Relaxed structures from a DFT study of 1,3-dimethylimidazol-2-ylidene adsorbed on amorphous Al2O3 with 7.2 OH per nm²

They can include metastable forms and reference structures, such as a clean host or a free molecule. Learned potentials proposed many of the starting structures, and made any amorphous part.

A slab (Al36C5H22N2O61), relaxed in r2SCAN+rVV10 with the first 52 atoms held:
126
Lattice="10.3634 0 0 -0.0736 10.699 0 0 0 33" pbc="T T F"
H 0.559 4.656 5
H 9.607 0.713 5.199
H 5.632 10.403 5.731
O 0.467 5.129 5.829
O 9.748 10.666 5.761
H 9.216 6.821 6.071
O 5.081 10.394 6.52
H 5.85 3.325 6.611
H 1.074 0.032 6.696
O 8.667 6.339 6.703
O 9.895 2.857 6.856
O 7.309 9.059 6.923
O 7.394 1.112 7.008
O 5.21 2.731 7.013
O 2.407 3.369 7.13
Al 9.449 4.684 7.081
Al 1.776 5.05 7.104
O 2.843 6.349 7.106
Al 8.641 10.293 7.097
O 1.708 0.529 7.281
Al 1.059 2.227 7.485
Al 5.694 1.061 7.626
O 7.882 4.029 7.639
O 9.609 8.793 7.656
Al 5.698 9.097 7.78
Al 8.473 2.212 7.85
Al 8.071 7.673 7.858
O 3.776 9.044 8.201
Al 3.864 3.176 8.336
O 0.419 4.942 8.326
O 9.387 0.712 8.424
Al 3.141 7.388 8.432
O 4.031 1.361 8.509
O 6.329 7.542 8.528
Al 2.936 10.63 8.5
O 5.972 10.427 8.972
Al 6.879 4.149 9.114
O 0.801 2.328 9.245
O 5.134 4.168 9.174
Al 10.305 8.272 9.16
O 1.593 7.613 9.329
O 9.011 7.104 9.36
O 7.605 2.534 9.503
O 2.728 4.054 9.619
Al 0.226 0.58 9.739
O 4.096 6.629 9.674
Al 0.954 4.024 9.782
O 1.936 10.629 9.955
O 7.274 5.504 10.122
Al 5.875 6.843 10.183
O 9.971 9.604 10.252
Al 4.009 4.947 10.604
Al 5.903 10.12 10.646
Al 8.891 5.94 10.711
O 10.037 4.532 10.945
Al 8.031 1.828 11.087
Al 1.986 7.264 11.076
O 9.751 1.329 11.208
O 6.371 8.442 11.213
O 4.396 10.539 11.496
O 6.882 0.582 11.581
O 2.467 5.641 11.557
O 5.236 5.967 11.621
O 0.264 7.422 11.643
Al 2.561 10.395 11.683
O 4.53 3.553 11.759
Al 10.099 9.119 11.899
O 2.739 8.533 12.05
O 7.696 3.14 12.21
O 2.315 1.435 12.338
O 8.601 5.958 12.503
O 0.89 10.226 12.527
Al 0.41 1.207 12.697
Al 3.509 2.596 12.841
Al 6.038 3.358 12.765
Al 9.535 4.371 12.809
Al 7.059 8.445 12.904
Al 5.361 0.232 13.031
O 8.807 8.652 12.969
O 0.247 2.919 13.349
Al 2.237 5.343 13.294
Al 5.133 6.131 13.322
Al 9.916 7 13.414
O 5.103 1.915 13.512
O 0.52 5.484 13.532
H 1.167 3.272 13.644
O 2.634 3.741 13.815
O 6.62 9.974 13.782
O 9.43 0.893 13.911
O 5.991 4.685 13.937
O 3.469 6.563 13.852
O 6.447 7.142 13.905
Al 2.829 8.328 13.917
O 3.891 9.98 13.899
O 0.958 8.038 14.139
O 8.632 4.131 14.421
Al 7.528 5.6 14.56
Al 8.068 10.62 14.605
Al 9.185 2.484 14.845
O 8.91 6.806 14.936
H 0.661 8.606 14.86
H 3.866 10.097 14.863
O 7.645 1.521 15.382
H 8.673 7.659 15.356
H 6.77 1.862 15.574
O 3.018 8.608 15.681
O 8.577 9.436 15.783
H 4.443 4.831 15.852
H 0.706 2.701 16.223
H 4.486 6.581 16.196
O 10.155 2.427 16.281
H 2.535 8.031 16.272
H 9.696 5.088 16.384
C 7.074 5.447 16.591
C 4.583 5.583 16.626
H 8.919 9.777 16.611
N 5.888 5.423 17.249
C 9.447 5.291 17.418
H 3.821 5.454 17.393
N 7.998 5.298 17.577
H 9.846 6.266 17.705
H 9.857 4.504 18.046
C 6.065 5.271 18.603
C 7.401 5.189 18.81
H 5.237 5.23 19.288
H 7.973 5.055 19.71

A slab (Al36C5H22N2O61), relaxed in r2SCAN+rVV10 with the first 52 atoms held:
126
Lattice="10.3634 0 0 -0.0736 10.699 0 0 0 33" pbc="T T F"
H 0.559 4.656 5
H 9.607 0.713 5.199
H 5.632 10.403 5.731
O 0.467 5.129 5.829
O 9.748 10.666 5.761
H 9.216 6.821 6.071
O 5.081 10.394 6.52
H 5.85 3.325 6.611
H 1.074 0.032 6.696
O 8.667 6.339 6.703
O 9.895 2.857 6.856
O 7.309 9.059 6.923
O 7.394 1.112 7.008
O 5.21 2.731 7.013
O 2.407 3.369 7.13
Al 9.449 4.684 7.081
Al 1.776 5.05 7.104
O 2.843 6.349 7.106
Al 8.641 10.293 7.097
O 1.708 0.529 7.281
Al 1.059 2.227 7.485
Al 5.694 1.061 7.626
O 7.882 4.029 7.639
O 9.609 8.793 7.656
Al 5.698 9.097 7.78
Al 8.473 2.212 7.85
Al 8.071 7.673 7.858
O 3.776 9.044 8.201
Al 3.864 3.176 8.336
O 0.419 4.942 8.326
O 9.387 0.712 8.424
Al 3.141 7.388 8.432
O 4.031 1.361 8.509
O 6.329 7.542 8.528
Al 2.936 10.63 8.5
O 5.972 10.427 8.972
Al 6.879 4.149 9.114
O 0.801 2.328 9.245
O 5.134 4.168 9.174
Al 10.305 8.272 9.16
O 1.593 7.613 9.329
O 9.011 7.104 9.36
O 7.605 2.534 9.503
O 2.728 4.054 9.619
Al 0.226 0.58 9.739
O 4.096 6.629 9.674
Al 0.954 4.024 9.782
O 1.936 10.629 9.955
O 7.274 5.504 10.122
Al 5.875 6.843 10.183
O 9.971 9.604 10.252
Al 4.009 4.947 10.604
Al 5.914 10.118 10.646
Al 8.889 5.94 10.71
O 10.036 4.536 10.943
Al 8.039 1.828 11.083
Al 1.984 7.266 11.079
O 9.756 1.324 11.215
O 6.38 8.435 11.206
O 4.401 10.532 11.491
O 6.895 0.581 11.575
O 2.467 5.643 11.558
O 5.236 5.965 11.622
O 4.54 3.545 11.749
O 0.263 7.434 11.655
Al 2.566 10.391 11.682
Al 10.095 9.13 11.903
O 2.746 8.53 12.052
O 7.706 3.137 12.211
O 2.325 1.433 12.337
O 8.605 5.967 12.504
O 0.899 10.224 12.521
Al 0.43 1.209 12.7
Al 3.514 2.6 12.839
Al 6.044 3.356 12.754
Al 9.543 4.373 12.81
Al 7.055 8.432 12.898
Al 5.346 0.227 13.029
O 8.803 8.691 12.992
O 0.246 2.919 13.335
Al 2.241 5.341 13.297
Al 5.134 6.123 13.324
Al 9.928 7 13.421
O 5.11 1.913 13.511
O 0.523 5.483 13.53
H 1.145 3.268 13.673
O 2.655 3.748 13.809
O 6.596 9.958 13.759
O 9.475 0.871 13.942
O 6 4.678 13.929
O 3.474 6.563 13.856
O 6.449 7.134 13.906
Al 2.834 8.326 13.919
O 3.867 9.996 13.897
O 0.967 8.036 14.148
O 8.639 4.129 14.423
Al 7.533 5.598 14.557
Al 8.075 10.586 14.552
Al 9.155 2.472 14.836
O 8.912 6.809 14.935
H 0.699 8.538 14.927
H 3.841 10.12 14.859
O 7.585 1.491 15.292
H 6.685 1.821 15.334
H 8.663 7.666 15.342
O 3.03 8.607 15.684
O 8.567 9.431 15.774
H 4.427 4.698 15.856
H 4.501 6.449 16.174
O 10.12 2.508 16.275
H 2.622 7.98 16.279
H 9.726 5.06 16.366
H 0.205 1.698 16.516
C 7.083 5.395 16.58
C 4.588 5.459 16.618
H 8.354 9.631 16.685
N 5.898 5.298 17.233
C 9.461 5.253 17.397
H 3.832 5.353 17.394
N 8.011 5.201 17.553
H 9.82 6.242 17.688
H 9.902 4.479 18.019
C 6.08 5.053 18.573
C 7.419 4.99 18.774
H 5.254 4.941 19.252
H 7.995 4.803 19.662

A slab (Al36C5H22N2O61), relaxed in r2SCAN+rVV10 with the first 52 atoms held:
126
Lattice="10.3634 0 0 -0.0736 10.699 0 0 0 33" pbc="T T F"
H 0.559 4.656 5
H 9.607 0.713 5.199
H 5.632 10.403 5.731
O 0.467 5.129 5.829
O 9.748 10.666 5.761
H 9.216 6.821 6.071
O 5.081 10.394 6.52
H 5.85 3.325 6.611
H 1.074 0.032 6.696
O 8.667 6.339 6.703
O 9.895 2.857 6.856
O 7.309 9.059 6.923
O 7.394 1.112 7.008
O 5.21 2.731 7.013
O 2.407 3.369 7.13
Al 9.449 4.684 7.081
Al 1.776 5.05 7.104
O 2.843 6.349 7.106
Al 8.641 10.293 7.097
O 1.708 0.529 7.281
Al 1.059 2.227 7.485
Al 5.694 1.061 7.626
O 7.882 4.029 7.639
O 9.609 8.793 7.656
Al 5.698 9.097 7.78
Al 8.473 2.212 7.85
Al 8.071 7.673 7.858
O 3.776 9.044 8.201
Al 3.864 3.176 8.336
O 0.419 4.942 8.326
O 9.387 0.712 8.424
Al 3.141 7.388 8.432
O 4.031 1.361 8.509
O 6.329 7.542 8.528
Al 2.936 10.63 8.5
O 5.972 10.427 8.972
Al 6.879 4.149 9.114
O 0.801 2.328 9.245
O 5.134 4.168 9.174
Al 10.305 8.272 9.16
O 1.593 7.613 9.329
O 9.011 7.104 9.36
O 7.605 2.534 9.503
O 2.728 4.054 9.619
Al 0.226 0.58 9.739
O 4.096 6.629 9.674
Al 0.954 4.024 9.782
O 1.936 10.629 9.955
O 7.274 5.504 10.122
Al 5.875 6.843 10.183
O 9.971 9.604 10.252
Al 4.009 4.947 10.604
Al 5.912 10.12 10.646
Al 8.89 5.938 10.709
O 10.036 4.534 10.943
Al 8.038 1.83 11.084
Al 1.985 7.266 11.078
O 9.755 1.326 11.213
O 6.378 8.437 11.208
O 4.4 10.535 11.491
O 6.892 0.584 11.576
O 2.467 5.643 11.557
O 5.237 5.966 11.623
O 0.264 7.433 11.651
Al 2.565 10.393 11.681
O 4.54 3.547 11.751
Al 10.098 9.129 11.902
O 2.744 8.532 12.05
O 7.708 3.139 12.216
O 2.323 1.436 12.335
O 8.604 5.967 12.5
O 0.899 10.226 12.522
Al 0.428 1.21 12.697
Al 3.512 2.601 12.84
Al 6.044 3.359 12.758
Al 9.535 4.375 12.814
Al 7.055 8.432 12.9
Al 5.348 0.229 13.028
O 8.803 8.682 12.987
O 0.241 2.92 13.341
Al 2.237 5.343 13.296
Al 5.133 6.125 13.325
Al 9.922 7 13.413
O 5.11 1.915 13.513
O 0.519 5.485 13.528
H 1.143 3.27 13.673
O 2.649 3.749 13.808
O 6.6 9.961 13.761
O 9.468 0.872 13.934
O 5.997 4.68 13.936
O 3.47 6.566 13.852
O 6.447 7.135 13.91
Al 2.829 8.328 13.917
O 3.87 9.995 13.895
O 0.96 8.038 14.144
O 8.636 4.131 14.436
Al 7.526 5.594 14.579
Al 8.072 10.594 14.558
Al 9.164 2.474 14.833
O 8.907 6.812 14.932
H 0.683 8.554 14.91
H 3.841 10.118 14.858
O 7.592 1.497 15.305
H 6.693 1.833 15.341
H 8.66 7.671 15.336
O 3.019 8.613 15.68
H 4.409 4.747 15.833
O 8.578 9.432 15.768
H 4.485 6.498 16.159
O 10.146 2.466 16.264
H 2.587 8.002 16.276
H 0.222 1.643 16.481
H 9.694 5.614 16.507
C 7.058 5.415 16.605
C 4.56 5.505 16.599
H 8.376 9.622 16.684
N 5.858 5.332 17.236
H 3.79 5.399 17.361
H 9.766 4.163 17.515
C 9.418 5.195 17.468
N 7.964 5.235 17.602
H 9.85 5.793 18.272
C 6.011 5.105 18.581
C 7.344 5.039 18.811
H 5.17 5.017 19.246
H 7.901 4.869 19.716

A slab (Al36C5H22N2O61), relaxed in r2SCAN+rVV10 with the first 52 atoms held:
126
Lattice="10.3634 0 0 -0.0736 10.699 0 0 0 33" pbc="T T F"
H 0.559 4.656 5
H 9.607 0.713 5.199
H 5.632 10.403 5.731
O 0.467 5.129 5.829
O 9.748 10.666 5.761
H 9.216 6.821 6.071
O 5.081 10.394 6.52
H 5.85 3.325 6.611
H 1.074 0.032 6.696
O 8.667 6.339 6.703
O 9.895 2.857 6.856
O 7.309 9.059 6.923
O 7.394 1.112 7.008
O 5.21 2.731 7.013
O 2.407 3.369 7.13
Al 9.449 4.684 7.081
Al 1.776 5.05 7.104
O 2.843 6.349 7.106
Al 8.641 10.293 7.097
O 1.708 0.529 7.281
Al 1.059 2.227 7.485
Al 5.694 1.061 7.626
O 7.882 4.029 7.639
O 9.609 8.793 7.656
Al 5.698 9.097 7.78
Al 8.473 2.212 7.85
Al 8.071 7.673 7.858
O 3.776 9.044 8.201
Al 3.864 3.176 8.336
O 0.419 4.942 8.326
O 9.387 0.712 8.424
Al 3.141 7.388 8.432
O 4.031 1.361 8.509
O 6.329 7.542 8.528
Al 2.936 10.63 8.5
O 5.972 10.427 8.972
Al 6.879 4.149 9.114
O 0.801 2.328 9.245
O 5.134 4.168 9.174
Al 10.305 8.272 9.16
O 1.593 7.613 9.329
O 9.011 7.104 9.36
O 7.605 2.534 9.503
O 2.728 4.054 9.619
Al 0.226 0.58 9.739
O 4.096 6.629 9.674
Al 0.954 4.024 9.782
O 1.936 10.629 9.955
O 7.274 5.504 10.122
Al 5.875 6.843 10.183
O 9.971 9.604 10.252
Al 4.009 4.947 10.604
Al 5.903 10.121 10.646
Al 8.891 5.939 10.709
O 10.036 4.53 10.944
Al 8.031 1.829 11.088
Al 1.986 7.264 11.076
O 9.751 1.33 11.206
O 6.37 8.443 11.215
O 4.396 10.54 11.496
O 6.881 0.584 11.582
O 2.467 5.641 11.556
O 5.237 5.967 11.622
O 0.265 7.422 11.641
Al 2.561 10.395 11.682
O 4.531 3.554 11.761
Al 10.099 9.119 11.899
O 2.739 8.534 12.049
O 7.698 3.142 12.213
O 2.314 1.436 12.338
O 8.601 5.958 12.5
O 0.89 10.226 12.526
Al 0.41 1.208 12.695
Al 3.508 2.596 12.841
Al 6.039 3.36 12.768
Al 9.527 4.372 12.812
Al 7.058 8.443 12.906
Al 5.361 0.233 13.03
O 8.806 8.65 12.969
Al 2.235 5.343 13.293
Al 5.133 6.132 13.323
O 0.244 2.919 13.351
Al 9.913 6.998 13.409
O 5.104 1.915 13.513
O 0.517 5.483 13.53
H 1.163 3.274 13.644
O 2.631 3.741 13.814
O 3.466 6.564 13.849
O 6.62 9.975 13.783
O 9.425 0.892 13.902
O 5.99 4.685 13.943
O 6.445 7.142 13.911
Al 2.826 8.328 13.915
O 3.891 9.981 13.897
O 0.954 8.037 14.138
O 8.63 4.13 14.431
Al 7.523 5.594 14.581
Al 8.069 10.621 14.606
Al 9.192 2.482 14.84
O 8.907 6.806 14.936
H 0.655 8.612 14.853
H 3.863 10.099 14.86
O 7.653 1.521 15.394
H 8.671 7.66 15.354
H 6.776 1.867 15.566
O 3.014 8.613 15.678
H 4.423 4.877 15.838
O 8.582 9.431 15.776
H 0.744 2.64 16.179
H 4.484 6.629 16.175
O 10.186 2.393 16.262
H 2.522 8.045 16.271
H 9.698 5.599 16.514
C 7.054 5.459 16.614
C 4.562 5.632 16.609
H 8.913 9.763 16.612
N 5.855 5.455 17.252
H 3.788 5.516 17.365
H 9.698 4.151 17.533
C 9.405 5.199 17.48
N 7.958 5.314 17.618
H 9.87 5.777 18.279
C 6.007 5.316 18.609
C 7.338 5.221 18.84
H 5.167 5.303 19.281
H 7.892 5.093 19.753

A slab (Al36C5H22N2O61), relaxed in r2SCAN+rVV10 with the first 52 atoms held:
126
Lattice="10.3634 0 0 -0.0736 10.699 0 0 0 33" pbc="T T F"
H 0.559 4.656 5
H 9.607 0.713 5.199
H 5.632 10.403 5.731
O 0.467 5.129 5.829
O 9.748 10.666 5.761
H 9.216 6.821 6.071
O 5.081 10.394 6.52
H 5.85 3.325 6.611
H 1.074 0.032 6.696
O 8.667 6.339 6.703
O 9.895 2.857 6.856
O 7.309 9.059 6.923
O 7.394 1.112 7.008
O 5.21 2.731 7.013
O 2.407 3.369 7.13
Al 9.449 4.684 7.081
Al 1.776 5.05 7.104
O 2.843 6.349 7.106
Al 8.641 10.293 7.097
O 1.708 0.529 7.281
Al 1.059 2.227 7.485
Al 5.694 1.061 7.626
O 7.882 4.029 7.639
O 9.609 8.793 7.656
Al 5.698 9.097 7.78
Al 8.473 2.212 7.85
Al 8.071 7.673 7.858
O 3.776 9.044 8.201
Al 3.864 3.176 8.336
O 0.419 4.942 8.326
O 9.387 0.712 8.424
Al 3.141 7.388 8.432
O 4.031 1.361 8.509
O 6.329 7.542 8.528
Al 2.936 10.63 8.5
O 5.972 10.427 8.972
Al 6.879 4.149 9.114
O 0.801 2.328 9.245
O 5.134 4.168 9.174
Al 10.305 8.272 9.16
O 1.593 7.613 9.329
O 9.011 7.104 9.36
O 7.605 2.534 9.503
O 2.728 4.054 9.619
Al 0.226 0.58 9.739
O 4.096 6.629 9.674
Al 0.954 4.024 9.782
O 1.936 10.629 9.955
O 7.274 5.504 10.122
Al 5.875 6.843 10.183
O 9.971 9.604 10.252
Al 4.009 4.947 10.604
Al 5.888 10.114 10.64
Al 8.893 5.936 10.697
O 10.048 4.563 10.935
Al 8.009 1.82 11.09
Al 1.987 7.266 11.079
O 9.723 1.303 11.213
O 6.38 8.452 11.206
O 4.393 10.52 11.502
O 6.866 0.565 11.586
O 2.48 5.648 11.565
O 5.233 5.974 11.623
O 0.269 7.413 11.652
Al 2.556 10.4 11.697
O 4.525 3.563 11.756
Al 10.1 9.119 11.895
O 2.728 8.531 12.069
O 7.625 3.136 12.17
O 2.337 1.409 12.345
O 8.612 5.918 12.513
O 0.87 10.231 12.544
Al 0.379 1.217 12.722
Al 3.503 2.591 12.824
Al 6.013 3.34 12.782
Al 9.669 4.345 12.805
Al 7.075 8.531 12.895
O 8.824 8.588 12.95
Al 5.38 0.253 13.023
O 0.382 2.961 13.134
Al 2.268 5.348 13.299
Al 5.122 6.162 13.32
Al 9.949 7.032 13.448
O 5.073 1.918 13.505
H 1.244 3.255 13.569
O 0.553 5.518 13.55
O 2.706 3.767 13.825
O 6.485 7.157 13.814
O 6.634 10.016 13.808
O 6.031 4.727 13.926
O 3.48 6.578 13.883
Al 2.831 8.342 13.934
O 3.861 9.995 13.898
O 9.446 0.992 13.992
Al 7.642 5.626 14.082
O 0.955 8.061 14.179
O 8.642 4.122 14.338
Al 8.09 0.07 14.738
H 3.779 10.245 14.827
O 8.848 6.728 14.947
H 0.655 8.642 14.888
Al 8.973 2.494 15.027
H 8.573 7.589 15.327
O 7.598 1.532 15.57
O 3.012 8.561 15.713
O 8.553 9.408 15.734
H 4.823 4.372 15.918
H 3.068 4.431 16.1
O 10.224 2.804 16.218
H 2.694 7.809 16.215
H 0.012 3.751 16.276
H 6.061 2.095 16.544
H 5.112 9.363 16.455
C 3.991 4.096 16.562
H 8.917 9.646 16.589
C 5.014 1.856 16.75
H 1.794 2.3 16.698
N 3.941 2.646 16.671
C 2.796 1.888 16.796
N 4.584 0.607 16.945
C 3.203 0.603 16.977
H 6.408 10.485 16.984
C 5.385 10.157 17.148
H 2.585 10.377 17.057
H 4.11 4.533 17.554
H 5.267 9.796 18.17

A slab (Al36C5H22N2O61), relaxed in r2SCAN+rVV10 with the first 52 atoms held:
126
Lattice="10.3634 0 0 -0.0736 10.699 0 0 0 33" pbc="T T F"
H 0.559 4.656 5
H 9.607 0.713 5.199
H 5.632 10.403 5.731
O 0.467 5.129 5.829
O 9.748 10.666 5.761
H 9.216 6.821 6.071
O 5.081 10.394 6.52
H 5.85 3.325 6.611
H 1.074 0.032 6.696
O 8.667 6.339 6.703
O 9.895 2.857 6.856
O 7.309 9.059 6.923
O 7.394 1.112 7.008
O 5.21 2.731 7.013
O 2.407 3.369 7.13
Al 9.449 4.684 7.081
Al 1.776 5.05 7.104
O 2.843 6.349 7.106
Al 8.641 10.293 7.097
O 1.708 0.529 7.281
Al 1.059 2.227 7.485
Al 5.694 1.061 7.626
O 7.882 4.029 7.639
O 9.609 8.793 7.656
Al 5.698 9.097 7.78
Al 8.473 2.212 7.85
Al 8.071 7.673 7.858
O 3.776 9.044 8.201
Al 3.864 3.176 8.336
O 0.419 4.942 8.326
O 9.387 0.712 8.424
Al 3.141 7.388 8.432
O 4.031 1.361 8.509
O 6.329 7.542 8.528
Al 2.936 10.63 8.5
O 5.972 10.427 8.972
Al 6.879 4.149 9.114
O 0.801 2.328 9.245
O 5.134 4.168 9.174
Al 10.305 8.272 9.16
O 1.593 7.613 9.329
O 9.011 7.104 9.36
O 7.605 2.534 9.503
O 2.728 4.054 9.619
Al 0.226 0.58 9.739
O 4.096 6.629 9.674
Al 0.954 4.024 9.782
O 1.936 10.629 9.955
O 7.274 5.504 10.122
Al 5.875 6.843 10.183
O 9.971 9.604 10.252
Al 4.009 4.947 10.604
Al 5.888 10.115 10.64
Al 8.893 5.936 10.697
O 10.048 4.563 10.935
Al 8.009 1.82 11.09
Al 1.987 7.266 11.079
O 9.723 1.303 11.213
O 6.38 8.453 11.206
O 4.393 10.52 11.501
O 6.866 0.565 11.586
O 2.48 5.649 11.566
O 5.233 5.974 11.622
O 0.269 7.413 11.653
Al 2.556 10.4 11.697
O 4.525 3.563 11.756
Al 10.1 9.12 11.895
O 2.728 8.531 12.069
O 7.626 3.136 12.17
O 2.337 1.41 12.344
O 8.612 5.918 12.513
O 0.87 10.232 12.543
Al 0.38 1.217 12.723
Al 3.503 2.592 12.824
Al 6.013 3.34 12.782
Al 9.668 4.345 12.805
Al 7.075 8.531 12.895
O 8.825 8.589 12.95
Al 5.38 0.254 13.022
O 0.382 2.961 13.135
Al 2.268 5.349 13.299
Al 5.122 6.162 13.32
Al 9.949 7.032 13.448
O 5.073 1.919 13.505
H 1.243 3.255 13.569
O 0.553 5.519 13.551
O 2.707 3.767 13.825
O 6.485 7.157 13.814
O 6.634 10.017 13.807
O 6.031 4.727 13.926
O 3.48 6.579 13.884
Al 2.831 8.343 13.934
O 3.861 9.996 13.897
O 9.446 0.993 13.992
Al 7.642 5.626 14.082
O 0.956 8.061 14.179
O 8.642 4.122 14.338
Al 8.089 0.07 14.738
H 3.778 10.247 14.826
O 8.848 6.728 14.947
H 0.656 8.642 14.888
Al 8.972 2.494 15.026
H 8.572 7.589 15.327
O 7.597 1.532 15.569
O 3.013 8.565 15.714
O 8.553 9.408 15.735
H 4.809 4.386 15.908
H 3.057 4.444 16.116
O 10.222 2.804 16.219
H 2.693 7.815 16.218
H 0.006 3.752 16.278
H 6.061 2.111 16.547
H 5.117 9.375 16.457
C 3.986 4.108 16.564
H 8.913 9.646 16.591
C 5.013 1.87 16.75
H 1.793 2.307 16.692
N 3.939 2.658 16.669
C 2.795 1.897 16.79
N 4.586 0.62 16.942
C 3.205 0.612 16.971
H 2.589 10.385 17.047
H 6.411 10.501 16.979
C 5.389 10.172 17.147
H 4.119 4.543 17.555
H 5.274 9.815 18.171

A slab (Al36C5H22N2O61), relaxed in r2SCAN+rVV10 with the first 52 atoms held:
126
Lattice="10.3634 0 0 -0.0736 10.699 0 0 0 33" pbc="T T F"
H 0.559 4.656 5
H 9.607 0.713 5.199
H 5.632 10.403 5.731
O 0.467 5.129 5.829
O 9.748 10.666 5.761
H 9.216 6.821 6.071
O 5.081 10.394 6.52
H 5.85 3.325 6.611
H 1.074 0.032 6.696
O 8.667 6.339 6.703
O 9.895 2.857 6.856
O 7.309 9.059 6.923
O 7.394 1.112 7.008
O 5.21 2.731 7.013
O 2.407 3.369 7.13
Al 9.449 4.684 7.081
Al 1.776 5.05 7.104
O 2.843 6.349 7.106
Al 8.641 10.293 7.097
O 1.708 0.529 7.281
Al 1.059 2.227 7.485
Al 5.694 1.061 7.626
O 7.882 4.029 7.639
O 9.609 8.793 7.656
Al 5.698 9.097 7.78
Al 8.473 2.212 7.85
Al 8.071 7.673 7.858
O 3.776 9.044 8.201
Al 3.864 3.176 8.336
O 0.419 4.942 8.326
O 9.387 0.712 8.424
Al 3.141 7.388 8.432
O 4.031 1.361 8.509
O 6.329 7.542 8.528
Al 2.936 10.63 8.5
O 5.972 10.427 8.972
Al 6.879 4.149 9.114
O 0.801 2.328 9.245
O 5.134 4.168 9.174
Al 10.305 8.272 9.16
O 1.593 7.613 9.329
O 9.011 7.104 9.36
O 7.605 2.534 9.503
O 2.728 4.054 9.619
Al 0.226 0.58 9.739
O 4.096 6.629 9.674
Al 0.954 4.024 9.782
O 1.936 10.629 9.955
O 7.274 5.504 10.122
Al 5.875 6.843 10.183
O 9.971 9.604 10.252
Al 4.009 4.947 10.604
Al 5.903 10.119 10.645
Al 8.886 5.937 10.71
O 10.038 4.534 10.944
Al 8.03 1.827 11.087
Al 1.991 7.267 11.078
O 9.749 1.323 11.213
O 6.37 8.442 11.212
O 4.397 10.54 11.489
O 6.879 0.582 11.584
O 2.471 5.644 11.564
O 5.242 5.965 11.616
O 0.278 7.437 11.662
Al 2.563 10.395 11.691
O 4.531 3.556 11.758
Al 10.092 9.13 11.899
O 2.749 8.53 12.05
O 7.695 3.138 12.209
O 2.309 1.44 12.335
O 8.606 5.962 12.502
O 0.892 10.222 12.53
Al 0.406 1.199 12.707
Al 3.501 2.603 12.834
Al 6.039 3.352 12.767
Al 9.542 4.373 12.808
Al 7.059 8.448 12.902
Al 5.357 0.243 13.022
O 8.803 8.652 12.962
Al 2.241 5.353 13.304
Al 5.148 6.125 13.314
O 0.245 2.911 13.356
Al 9.928 7.006 13.411
O 5.09 1.919 13.509
O 0.518 5.475 13.532
H 1.164 3.269 13.647
O 2.634 3.746 13.817
O 6.599 9.971 13.783
O 9.422 0.885 13.926
O 6.006 4.685 13.929
O 3.497 6.561 13.855
O 6.45 7.144 13.907
Al 2.831 8.318 13.911
O 3.844 10.014 13.874
O 0.995 8.008 14.155
O 8.642 4.14 14.415
Al 7.541 5.604 14.55
Al 8.041 10.629 14.616
Al 9.185 2.491 14.842
H 3.709 10.214 14.812
O 8.916 6.824 14.936
H 0.9 8.102 15.111
O 7.626 1.552 15.341
H 8.653 7.685 15.328
H 6.808 1.869 15.72
O 2.894 8.535 15.702
O 8.449 9.442 15.825
H 4.466 4.424 15.869
H 4.422 6.176 16.098
H 3.724 8.408 16.162
O 10.134 2.445 16.293
H 0.669 2.773 16.256
H 9.74 5.117 16.39
H 9.093 9.722 16.479
C 4.58 5.224 16.599
C 7.081 5.367 16.574
N 5.899 5.179 17.215
H 3.834 5.118 17.383
C 9.457 5.353 17.408
N 8.011 5.222 17.553
H 9.758 6.374 17.643
H 9.928 4.646 18.086
C 6.088 4.929 18.554
C 7.425 4.956 18.766
H 5.267 4.752 19.226
H 8.005 4.802 19.659
